Relaxed structures from a DFT study of an O vacancy near the interface of orthorhombic HfO2(100) on amorphous SiO2

They can include metastable forms and reference structures, such as a clean host or a free molecule. Learned potentials proposed many of the starting structures, and made any amorphous part.

A reaction's end (H2Hf50O173Si37), relaxed in r2SCAN under constraints:
262
Lattice="11.2608 0 0 0.0512 11.2991 0 0 0 25.829" pbc="T T T"
O 11.143 10.249 0.014
O 6.69 1.098 0.129
O 2.856 6.031 0.176
O 4.917 7.657 0.228
O 9.254 1.938 0.318
O 0.318 6.785 0.321
O 7.219 8.868 0.27
O 4.835 4.159 0.416
O 2.426 10.931 0.386
Hf 2.386 1.862 0.943
Hf 1.068 4.971 0.935
Hf 9.053 4.143 0.95
Hf 3.526 9.307 1.078
Hf 11.229 8.604 1.175
Hf 6.783 10.713 1.25
Hf 5.86 2.811 1.349
Hf 4.601 5.885 1.298
Hf 10.412 0.635 1.432
Hf 8.178 7.405 1.398
O 8.736 10.726 1.739
O 4.204 1.616 1.783
O 10.848 3.71 1.835
O 6.539 6.202 1.867
O 1.831 8.44 1.878
O 7.651 3.345 2.414
O 2.002 3.42 2.419
O 5.297 10.079 2.4
O 0.932 1.117 2.45
O 9.871 7.93 2.541
O 8.843 5.611 2.562
O 6.447 1.041 2.71
O 3.202 5.593 2.673
O 4.126 7.909 2.651
O 10.982 10.215 2.663
O 0.702 6.13 2.94
O 5.269 4.014 3.028
O 7.455 8.644 2.998
O 2.998 10.697 3.036
O 9.75 1.635 3.118
Hf 4.579 0.538 3.603
Hf 0.245 2.866 3.605
Hf 7.011 5.124 3.637
Hf 2.388 7.322 3.605
Hf 9.215 9.691 3.7
Hf 7.898 1.833 4.01
Hf 3.397 4.081 4.015
Hf 10.244 6.308 4.002
Hf 5.604 8.586 3.967
Hf 1.242 10.863 3.979
O 3.456 1.979 4.463
O 10.268 4.24 4.503
O 5.771 6.521 4.475
O 1.216 8.77 4.49
O 8.023 11.073 4.514
O 0.485 1.315 5.03
O 7.241 3.582 5.045
O 9.495 8.104 5.029
O 5.007 10.35 5.035
O 2.704 5.835 5.114
O 1.644 3.564 5.202
O 8.401 5.835 5.179
O 10.647 10.367 5.239
O 6.115 1.326 5.29
O 3.9 8.082 5.26
O 4.612 4.27 5.729
O 0.134 6.531 5.721
O 6.87 8.823 5.693
O 2.411 11.06 5.743
O 9.092 2.035 5.756
Hf 0.045 8.63 6.245
Hf 2.27 1.823 6.273
Hf 9.043 4.094 6.263
Hf 4.507 6.351 6.274
Hf 6.791 10.892 6.273
Hf 10.306 0.654 6.601
Hf 1.334 5.14 6.645
Hf 8.036 7.428 6.561
Hf 3.606 9.67 6.629
Hf 5.802 2.889 6.654
O 10.878 3.966 7.143
O 6.343 6.232 7.108
O 1.883 8.529 7.116
O 8.616 10.798 7.125
O 4.079 1.732 7.196
O 0.822 1.159 7.621
O 9.817 7.96 7.589
O 7.583 3.439 7.69
O 3.112 5.676 7.695
O 5.377 10.227 7.693
O 8.686 5.676 7.765
O 10.971 10.203 7.8
O 6.462 1.182 7.914
O 1.98 3.404 7.899
O 4.217 7.98 7.884
O 0.736 6.27 8.325
O 7.462 8.514 8.343
O 9.734 1.718 8.414
O 5.205 3.946 8.436
O 3.035 10.78 8.408
Hf 0.187 2.902 8.935
Hf 6.87 5.223 8.883
Hf 2.442 7.435 8.874
Hf 9.159 9.739 8.859
Hf 4.7 0.661 8.96
Hf 10.098 6.431 9.076
Hf 1.171 10.82 9.16
Hf 7.897 1.925 9.283
Hf 5.65 8.696 9.302
Hf 3.371 4.048 9.373
O 1.132 8.775 9.603
O 10.213 4.332 9.714
O 5.621 6.599 9.702
O 8.045 11.171 9.81
O 3.488 1.963 10.002
O 0.579 1.257 10.179
O 9.534 8.178 10.177
O 2.702 5.859 10.264
O 8.343 5.967 10.327
O 7.273 3.712 10.354
O 10.607 10.396 10.374
O 5.029 10.467 10.355
O 6.147 1.475 10.554
O 1.58 3.584 10.561
O 3.879 8.227 10.602
O 11.117 6.557 10.864
O 6.926 8.927 10.97
O 9.106 2.179 11.091
O 4.61 4.298 11.097
O 2.166 10.813 11.13
Hf 9.043 4.262 11.415
Hf 0.09 8.584 11.411
Hf 4.413 6.395 11.486
Hf 2.141 1.601 11.555
Hf 6.844 10.954 11.593
Hf 10.173 0.538 11.75
H 1.81 7.883 11.668
Hf 1.144 5.462 11.818
Hf 8.16 7.523 11.788
Hf 5.978 3.034 12.01
O 6.356 6.271 12.141
Hf 3.582 9.71 12.161
O 10.874 4.047 12.348
O 8.571 11.08 12.486
O 0.346 1.706 12.688
O 9.737 8.304 12.784
O 3.558 0.682 12.871
O 8.813 5.791 12.922
O 2.872 5.863 12.862
H 0.672 7.026 12.922
O 6.2 1.214 13.03
O 11.072 10.303 12.959
O 5.341 10.267 13.126
O 2.155 3.112 13.196
O 7.557 3.751 13.153
O 4.626 7.627 13.223
Si 0.46 3.238 13.519
O 4.704 3.189 13.569
Si 6.111 7.108 13.586
O 7.29 8.159 13.552
Si 4.944 0.465 13.742
O 2.544 9.409 13.825
Si 10.238 9.317 13.962
O 0.884 4.958 14.07
Si 7.891 5.092 14.091
Si 3.344 3.348 14.359
Si 2.255 5.804 14.403
O 6.529 5.877 14.6
O 0.16 8.596 14.791
O 11.021 2.74 14.863
Si 1.754 8.698 15.034
O 3.231 4.756 15.14
O 9.136 9.659 15.1
O 2.244 7.16 15.236
O 4.887 0.62 15.368
O 8.8 4.952 15.419
O 2.939 2.215 15.451
O 0.433 0.317 15.912
Si 11.07 1.785 16.147
Si 4.187 1.737 16.359
O 9.476 7.357 16.399
O 5.089 3.093 16.51
O 1.839 9.48 16.472
O 9.526 1.547 16.585
Si 9.211 8.956 16.579
Si 9.43 5.767 16.683
Si 0.649 10.436 17.033
O 10.835 5.041 17.059
O 0.598 2.621 17.296
O 7.521 3.098 17.254
O 10.493 9.656 17.314
O 7.808 9.175 17.413
Si 6.06 3.576 17.711
Si 8.7 2.174 17.818
O 3.766 1.306 17.866
O 8.619 5.558 18.05
Si 11.093 3.805 18.096
O 6.087 5.153 18.113
O 1.055 11.184 18.418
O 8.02 0.983 18.664
O 9.732 3.101 18.668
Si 7.11 8.92 18.882
O 5.603 2.744 19.018
Si 7.337 5.806 18.961
O 5.497 9.074 19.186
Si 4.313 1.824 19.327
O 0.717 4.296 19.329
O 7.326 7.377 19.259
O 1.31 6.878 19.671
O 10.078 0.015 19.892
Si 8.49 0.101 19.931
O 7.86 9.938 19.897
Si 0.408 10.91 19.879
O 4.789 0.534 20.146
O 0.533 9.328 20.074
O 3.329 2.643 20.346
O 7.483 5.067 20.385
Si 1.192 5.414 20.358
O 3.096 8.734 20.382
Si 1.566 8.214 20.556
Si 4.705 8.78 20.595
O 2.659 5.082 20.914
O 1.069 0.431 21.066
O 5.109 4.338 21.169
O 8.088 0.88 21.267
O 5.191 7.414 21.325
Si 3.599 3.884 21.397
O 0.2 5.505 21.641
Si 4.736 0.171 21.727
Si 6.607 4.611 21.661
O 5.08 9.894 21.716
O 1.111 7.913 22.087
O 7.265 3.256 22.22
O 3.308 0.458 22.364
Si 7.304 1.663 22.406
Si 1.726 0.669 22.511
O 5.819 1.044 22.546
O 6.503 5.754 22.811
Si 0.461 6.603 22.811
Si 5.462 6.999 22.874
O 3.414 3.655 22.999
O 1.413 2.148 23.098
O 4.08 6.669 23.634
O 10.355 6.771 23.65
O 1.246 10.906 23.631
O 6.165 8.2 23.734
O 8.138 1.426 23.777
O 1.607 6.182 23.855
Si 2.522 2.855 24.098
Si 2.814 6.95 24.642
O 3.307 1.743 24.948
O 2.64 8.483 25.128
Si 10.126 6.452 25.24
Si 5.849 8.686 25.225
Si 1.133 11.089 25.219
Si 7.897 1.945 25.26
O 1.867 3.593 25.451
O 10.616 4.798 25.493
O 7.394 3.443 25.607
O 5.174 10.113 25.601
O 0.573 1.257 25.745
O 8.578 5.91 25.79
O 9.624 8.001 25.822

A reaction's end (H2Hf50O173Si37), relaxed in r2SCAN:
262
Lattice="11.2608 0 0 0.0512 11.2991 0 0 0 25.829" pbc="T T T"
O 9.64 7.992 0.002
O 11.16 10.24 0.023
O 6.702 1.089 0.138
O 2.871 6.026 0.17
O 4.932 7.649 0.216
O 9.267 1.921 0.303
O 0.335 6.777 0.327
O 7.232 8.856 0.266
O 4.848 4.148 0.421
O 2.446 10.928 0.387
Hf 2.403 1.854 0.943
Hf 9.071 4.13 0.95
Hf 1.085 4.967 0.95
Hf 3.541 9.301 1.082
Hf 11.247 8.594 1.181
Hf 4.616 5.881 1.29
Hf 6.801 10.701 1.252
Hf 10.425 0.626 1.432
Hf 5.874 2.801 1.354
Hf 8.193 7.394 1.4
O 8.753 10.714 1.743
O 4.221 1.601 1.784
O 10.864 3.694 1.836
O 6.555 6.19 1.867
O 1.848 8.43 1.886
O 0.949 1.101 2.449
O 7.67 3.329 2.417
O 2.017 3.404 2.429
O 5.316 10.063 2.401
O 9.89 7.914 2.548
O 8.86 5.598 2.566
O 4.149 7.89 2.643
O 6.462 1.024 2.72
O 3.216 5.576 2.664
O 10.996 10.203 2.667
O 0.719 6.113 2.947
O 5.289 3.998 3.033
O 7.475 8.633 2.997
O 3.017 10.678 3.028
O 9.766 1.623 3.117
Hf 4.594 0.519 3.604
Hf 0.262 2.85 3.608
Hf 7.031 5.107 3.636
Hf 2.413 7.307 3.608
Hf 9.236 9.672 3.704
Hf 7.917 1.816 4.013
Hf 3.416 4.067 4.014
Hf 10.263 6.29 4.008
Hf 5.626 8.571 3.963
Hf 1.259 10.845 3.977
O 3.478 1.965 4.462
O 10.287 4.225 4.506
O 5.79 6.505 4.47
O 1.236 8.75 4.497
O 8.053 11.057 4.524
O 0.504 1.296 5.02
O 7.263 3.565 5.048
O 9.518 8.087 5.039
O 5.033 10.33 5.032
O 2.725 5.814 5.109
O 1.662 3.546 5.207
O 8.422 5.818 5.187
O 3.912 8.062 5.244
O 10.666 10.348 5.242
O 6.145 1.303 5.305
O 4.642 4.251 5.723
O 0.153 6.512 5.734
O 6.898 8.801 5.691
O 2.44 11.043 5.725
O 9.115 2.021 5.756
Hf 2.292 1.802 6.269
Hf 9.056 4.079 6.27
Hf 4.542 6.333 6.261
Hf 0.063 8.608 6.252
Hf 6.82 10.866 6.278
Hf 10.318 0.634 6.599
Hf 1.347 5.12 6.647
Hf 8.069 7.411 6.575
Hf 3.63 9.65 6.619
Hf 5.829 2.872 6.655
O 10.89 3.953 7.14
O 6.378 6.214 7.1
O 1.898 8.514 7.138
O 4.109 1.72 7.19
O 8.637 10.78 7.151
O 0.834 1.127 7.592
O 9.847 7.931 7.614
O 7.604 3.427 7.701
O 3.135 5.65 7.672
O 5.399 10.211 7.682
O 8.716 5.662 7.788
O 11 10.163 7.797
O 6.499 1.156 7.949
O 1.987 3.378 7.893
O 4.258 7.957 7.851
O 7.485 8.523 8.336
O 9.742 1.712 8.409
O 5.229 3.944 8.413
O 0.751 6.221 8.374
O 3.063 10.767 8.371
Hf 0.181 2.88 8.915
Hf 6.894 5.209 8.889
Hf 2.502 7.394 8.864
Hf 9.202 9.704 8.863
Hf 4.724 0.64 8.953
Hf 10.12 6.379 9.133
Hf 1.206 10.79 9.147
Hf 7.917 1.934 9.329
Hf 3.408 4.039 9.329
Hf 5.679 8.682 9.294
O 10.191 4.277 9.735
O 5.636 6.603 9.665
O 1.212 8.694 9.691
O 8.232 11.211 9.929
O 3.525 1.982 9.961
O 0.602 1.236 10.105
O 2.739 5.811 10.226
O 9.557 8.144 10.196
O 8.315 5.963 10.338
O 10.688 10.307 10.335
O 5.06 10.435 10.332
O 7.27 3.704 10.384
O 6.16 1.447 10.576
O 1.574 3.559 10.573
O 3.806 8.204 10.564
O 6.974 8.937 10.943
O 4.639 4.306 11.036
O 2.301 10.911 11.006
O 9.108 2.195 11.145
O 10.953 6.38 11.053
Hf 4.436 6.408 11.435
Hf 0.167 8.467 11.429
Hf 2.17 1.602 11.468
Hf 9.033 4.282 11.451
Hf 10.016 0.399 11.642
Hf 6.788 10.947 11.639
Hf 1.213 5.344 11.834
H 1.569 7.235 11.791
Hf 8.226 7.535 11.808
Hf 5.913 3.058 12.049
O 6.362 6.361 12.125
H 1.815 8.898 12.247
Hf 3.521 9.719 12.171
O 10.811 3.988 12.504
O 0.307 1.479 12.601
O 8.497 11.036 12.565
O 3.539 0.84 12.847
O 3.065 5.781 12.849
O 8.757 5.802 12.948
O 9.885 8.159 12.867
O 11.01 10.291 12.89
O 6.152 1.292 13.084
O 4.622 7.782 13.104
O 5.323 10.352 13.116
O 1.913 3.253 13.224
O 7.444 3.809 13.19
Si 0.288 2.876 13.391
O 4.523 3.329 13.539
Si 6.091 7.243 13.533
O 7.309 8.254 13.517
Si 4.878 0.525 13.751
O 0.837 5.853 13.786
Si 10.371 9.27 13.974
Si 7.79 5.156 14.104
O 2.817 9.812 14.066
Si 2.331 6.08 14.325
Si 3.164 3.467 14.354
O 6.455 6.013 14.581
O 0.422 8.665 14.701
O 11.027 2.692 14.862
Si 1.985 8.907 15.088
O 9.274 9.61 15.112
O 2.903 4.828 15.179
O 2.632 7.415 15.152
O 4.814 0.7 15.373
O 2.848 2.29 15.429
O 8.682 4.984 15.44
O 0.41 0.294 15.951
Si 11.044 1.757 16.179
Si 4.106 1.829 16.333
O 9.54 7.342 16.391
O 5.014 3.184 16.493
O 9.489 1.549 16.582
Si 9.264 8.931 16.598
O 1.896 9.53 16.599
Si 9.407 5.759 16.673
O 10.796 4.988 17.005
Si 0.663 10.445 17.103
O 7.468 3.099 17.23
O 0.562 2.604 17.316
O 7.844 9.15 17.407
O 10.531 9.621 17.365
Si 6.017 3.615 17.689
O 3.693 1.39 17.842
Si 8.648 2.182 17.806
Si 11.05 3.8 18.092
O 6.088 5.189 18.098
O 8.629 5.581 18.064
O 1.03 11.234 18.472
O 7.971 0.993 18.654
O 9.682 3.105 18.66
Si 7.107 8.919 18.867
O 5.556 2.787 18.997
Si 7.336 5.818 18.964
O 5.487 9.066 19.147
Si 4.266 1.867 19.304
O 0.665 4.324 19.317
O 7.328 7.386 19.278
O 1.268 6.902 19.665
O 10.032 0.022 19.885
Si 8.447 0.116 19.922
O 7.822 9.953 19.886
Si 0.365 10.939 19.918
O 4.749 0.565 20.105
O 0.517 9.36 20.114
O 3.296 2.67 20.348
Si 1.16 5.434 20.347
O 7.467 5.061 20.378
O 3.082 8.736 20.353
Si 1.552 8.23 20.556
Si 4.693 8.789 20.56
O 2.632 5.104 20.895
O 0.989 0.478 21.107
O 5.084 4.365 21.167
O 8.051 0.9 21.257
O 5.181 7.434 21.309
Si 3.573 3.911 21.394
O 0.183 5.515 21.642
Si 4.707 0.191 21.684
Si 6.586 4.625 21.657
O 5.065 9.917 21.667
O 1.123 7.912 22.091
O 7.234 3.27 22.228
O 3.277 0.467 22.326
Si 7.269 1.676 22.401
Si 1.704 0.686 22.526
O 5.78 1.063 22.518
O 6.497 5.777 22.798
Si 0.466 6.605 22.814
Si 5.456 7.023 22.858
O 3.392 3.679 22.996
O 1.403 2.16 23.126
O 4.077 6.686 23.62
O 1.255 10.904 23.639
O 10.363 6.773 23.659
O 6.161 8.223 23.718
O 8.107 1.424 23.767
O 1.611 6.179 23.856
Si 2.526 2.865 24.106
Si 2.818 6.951 24.64
O 3.321 1.748 24.942
O 2.643 8.481 25.136
Si 10.142 6.444 25.247
Si 5.861 8.685 25.22
Si 1.149 11.082 25.226
Si 7.902 1.936 25.258
O 1.882 3.591 25.469
O 10.633 4.792 25.499
O 7.407 3.435 25.612
O 5.188 10.11 25.608
O 0.588 1.25 25.75
O 8.594 5.9 25.793

A reaction's end (Hf50O173Si37), relaxed in r2SCAN:
260
Lattice="11.2608 0 0 0.0512 11.2991 0 0 0 25.829" pbc="T T T"
O 9.637 7.986 0.006
O 11.155 10.234 0.028
O 6.698 1.086 0.14
O 2.866 6.02 0.172
O 4.927 7.646 0.218
O 9.264 1.916 0.304
O 0.332 6.771 0.329
O 7.229 8.849 0.268
O 4.846 4.144 0.425
O 2.441 10.922 0.387
Hf 2.399 1.847 0.945
Hf 9.068 4.123 0.953
Hf 1.082 4.962 0.953
Hf 3.539 9.298 1.084
Hf 11.246 8.588 1.184
Hf 4.613 5.878 1.291
Hf 6.8 10.695 1.251
Hf 10.421 0.621 1.434
Hf 5.872 2.796 1.357
Hf 8.192 7.388 1.404
O 8.752 10.708 1.745
O 4.219 1.595 1.782
O 10.861 3.69 1.84
O 6.552 6.186 1.872
O 1.847 8.423 1.889
O 0.947 1.095 2.448
O 7.67 3.323 2.42
O 2.016 3.4 2.432
O 5.315 10.055 2.396
O 8.858 5.592 2.573
O 4.149 7.883 2.645
O 9.891 7.907 2.551
O 6.462 1.018 2.722
O 3.218 5.57 2.667
O 10.995 10.197 2.67
O 0.721 6.106 2.947
O 5.29 3.989 3.039
O 7.478 8.629 2.998
O 3.015 10.673 3.024
O 9.764 1.619 3.119
Hf 4.593 0.513 3.601
Hf 0.262 2.845 3.61
Hf 7.031 5.1 3.642
Hf 2.414 7.3 3.611
Hf 9.238 9.665 3.707
Hf 7.916 1.814 4.015
Hf 3.418 4.061 4.016
Hf 10.267 6.283 4.012
Hf 5.63 8.56 3.961
Hf 1.259 10.841 3.976
O 3.476 1.959 4.459
O 10.294 4.22 4.516
O 5.794 6.497 4.476
O 1.24 8.749 4.497
O 8.058 11.055 4.524
O 0.503 1.29 5.017
O 9.524 8.08 5.043
O 5.037 10.319 5.018
O 7.264 3.562 5.052
O 2.731 5.808 5.114
O 1.665 3.539 5.215
O 8.43 5.81 5.2
O 3.917 8.053 5.243
O 10.666 10.345 5.247
O 6.145 1.297 5.306
O 4.645 4.246 5.727
O 0.164 6.509 5.728
O 6.909 8.79 5.687
O 2.445 11.041 5.724
O 9.116 2.023 5.759
Hf 2.291 1.796 6.268
Hf 9.064 4.078 6.283
Hf 4.548 6.326 6.27
Hf 0.068 8.603 6.253
Hf 6.82 10.855 6.27
Hf 10.313 0.635 6.598
Hf 8.082 7.401 6.582
Hf 3.631 9.639 6.608
Hf 5.832 2.87 6.654
Hf 1.354 5.116 6.651
O 6.394 6.198 7.103
O 1.904 8.514 7.13
O 4.105 1.729 7.187
O 10.89 3.954 7.163
O 8.632 10.788 7.158
O 0.824 1.132 7.582
O 9.862 7.93 7.622
O 5.391 10.201 7.65
O 7.607 3.426 7.703
O 3.141 5.636 7.679
O 8.749 5.666 7.823
O 4.257 7.939 7.845
O 10.988 10.173 7.8
O 6.497 1.151 7.948
O 1.98 3.373 7.914
O 0.762 6.233 8.349
O 7.49 8.523 8.326
O 9.733 1.742 8.424
O 5.238 3.932 8.423
O 3.063 10.769 8.374
Hf 4.723 0.634 8.944
Hf 0.178 2.884 8.935
Hf 6.923 5.197 8.893
Hf 2.488 7.392 8.869
Hf 9.187 9.7 8.866
Hf 1.204 10.798 9.117
Hf 10.167 6.418 9.176
Hf 7.895 1.914 9.333
Hf 3.414 4.008 9.333
Hf 5.68 8.668 9.275
O 1.202 8.736 9.642
O 5.669 6.573 9.671
O 10.291 4.35 9.834
O 8.229 11.21 9.941
O 3.5 1.931 9.973
O 0.611 1.226 10.092
O 2.73 5.792 10.23
O 9.547 8.142 10.201
O 10.665 10.338 10.341
O 5.095 10.42 10.259
O 7.269 3.697 10.388
O 8.38 5.951 10.378
O 3.847 8.155 10.51
O 6.146 1.439 10.598
O 1.593 3.526 10.607
O 6.96 8.914 10.946
O 4.631 4.27 11.044
O 0.038 6.605 11.013
O 9.105 2.196 11.143
O 2.18 10.788 11.1
Hf 4.443 6.368 11.422
Hf 0.202 8.68 11.44
Hf 2.147 1.556 11.495
Hf 9.002 4.26 11.479
Hf 9.949 0.407 11.657
Hf 6.702 10.912 11.657
Hf 1.236 5.28 11.826
Hf 8.221 7.54 11.815
Hf 5.888 3.03 12.093
O 6.367 6.327 12.129
Hf 3.337 9.476 12.167
O 10.81 3.998 12.502
O 0.267 1.483 12.599
O 8.444 11.019 12.566
O 3.027 5.756 12.822
O 9.891 8.166 12.839
O 3.467 0.97 12.907
O 10.998 10.291 12.918
O 8.765 5.791 12.961
O 6.078 1.247 13.106
O 4.601 7.709 13.119
O 5.186 10.322 13.068
O 1.892 3.26 13.238
O 7.458 3.784 13.2
Si 0.273 2.877 13.397
Si 6.085 7.202 13.537
O 7.282 8.24 13.52
O 4.533 3.39 13.574
Si 4.779 0.478 13.746
O 0.81 5.87 13.749
Si 10.325 9.25 13.987
O 2.677 9.789 14.034
Si 7.801 5.136 14.118
Si 2.296 6.091 14.303
Si 3.152 3.478 14.364
O 6.464 5.985 14.591
O 0.329 8.648 14.781
O 10.994 2.694 14.861
Si 1.905 8.882 15.1
O 9.207 9.601 15.101
O 2.869 4.846 15.169
O 2.587 7.408 15.163
O 4.737 0.647 15.375
O 2.827 2.309 15.445
O 8.692 4.965 15.451
O 0.394 0.296 15.944
Si 11.028 1.758 16.179
Si 4.077 1.804 16.335
O 9.499 7.342 16.404
O 5.014 3.142 16.491
O 9.478 1.542 16.589
Si 9.22 8.934 16.596
O 1.858 9.523 16.607
Si 9.395 5.757 16.688
O 10.791 5.003 17.026
Si 0.626 10.447 17.1
O 7.461 3.087 17.242
O 0.551 2.611 17.308
O 7.801 9.154 17.402
O 10.482 9.639 17.357
Si 6.003 3.59 17.692
O 3.664 1.378 17.85
Si 8.643 2.173 17.817
Si 11.043 3.8 18.099
O 6.066 5.165 18.096
O 8.609 5.565 18.071
O 0.988 11.242 18.467
O 7.968 0.98 18.662
O 9.678 3.098 18.666
Si 7.077 8.912 18.865
O 5.538 2.766 19.001
Si 7.31 5.805 18.96
O 5.462 9.066 19.154
Si 4.243 1.853 19.309
O 0.662 4.311 19.325
O 7.293 7.375 19.26
O 1.26 6.893 19.668
O 10.014 0.005 19.918
Si 8.429 0.099 19.932
O 7.806 9.935 19.887
Si 0.348 10.932 19.92
O 4.726 0.552 20.113
O 0.509 9.351 20.1
O 3.278 2.661 20.354
O 7.449 5.059 20.38
Si 1.155 5.426 20.352
O 3.069 8.73 20.369
Si 1.539 8.223 20.558
Si 4.679 8.785 20.572
O 2.628 5.101 20.899
O 0.985 0.466 21.105
O 5.075 4.347 21.172
O 8.021 0.881 21.262
O 5.174 7.429 21.314
Si 3.561 3.902 21.398
O 0.178 5.506 21.646
Si 4.692 0.185 21.694
Si 6.575 4.615 21.66
O 5.056 9.912 21.68
O 1.1 7.912 22.091
O 7.23 3.263 22.229
O 3.264 0.457 22.338
Si 7.253 1.669 22.406
Si 1.69 0.677 22.529
O 5.76 1.065 22.527
O 6.485 5.766 22.802
Si 0.455 6.601 22.816
Si 5.449 7.016 22.862
O 3.377 3.673 22.999
O 1.39 2.151 23.129
O 4.071 6.684 23.624
O 1.239 10.896 23.641
O 10.353 6.764 23.662
O 6.16 8.213 23.721
O 8.097 1.417 23.769
O 1.604 6.18 23.856
Si 2.514 2.856 24.108
Si 2.811 6.947 24.643
O 3.313 1.741 24.942
O 2.636 8.478 25.139
Si 5.858 8.679 25.222
Si 1.142 11.075 25.229
Si 7.898 1.932 25.259
Si 10.138 6.437 25.251
O 1.875 3.583 25.472
O 10.63 4.786 25.503
O 7.404 3.431 25.615
O 5.187 10.105 25.605
O 0.583 1.244 25.752
O 8.591 5.894 25.799
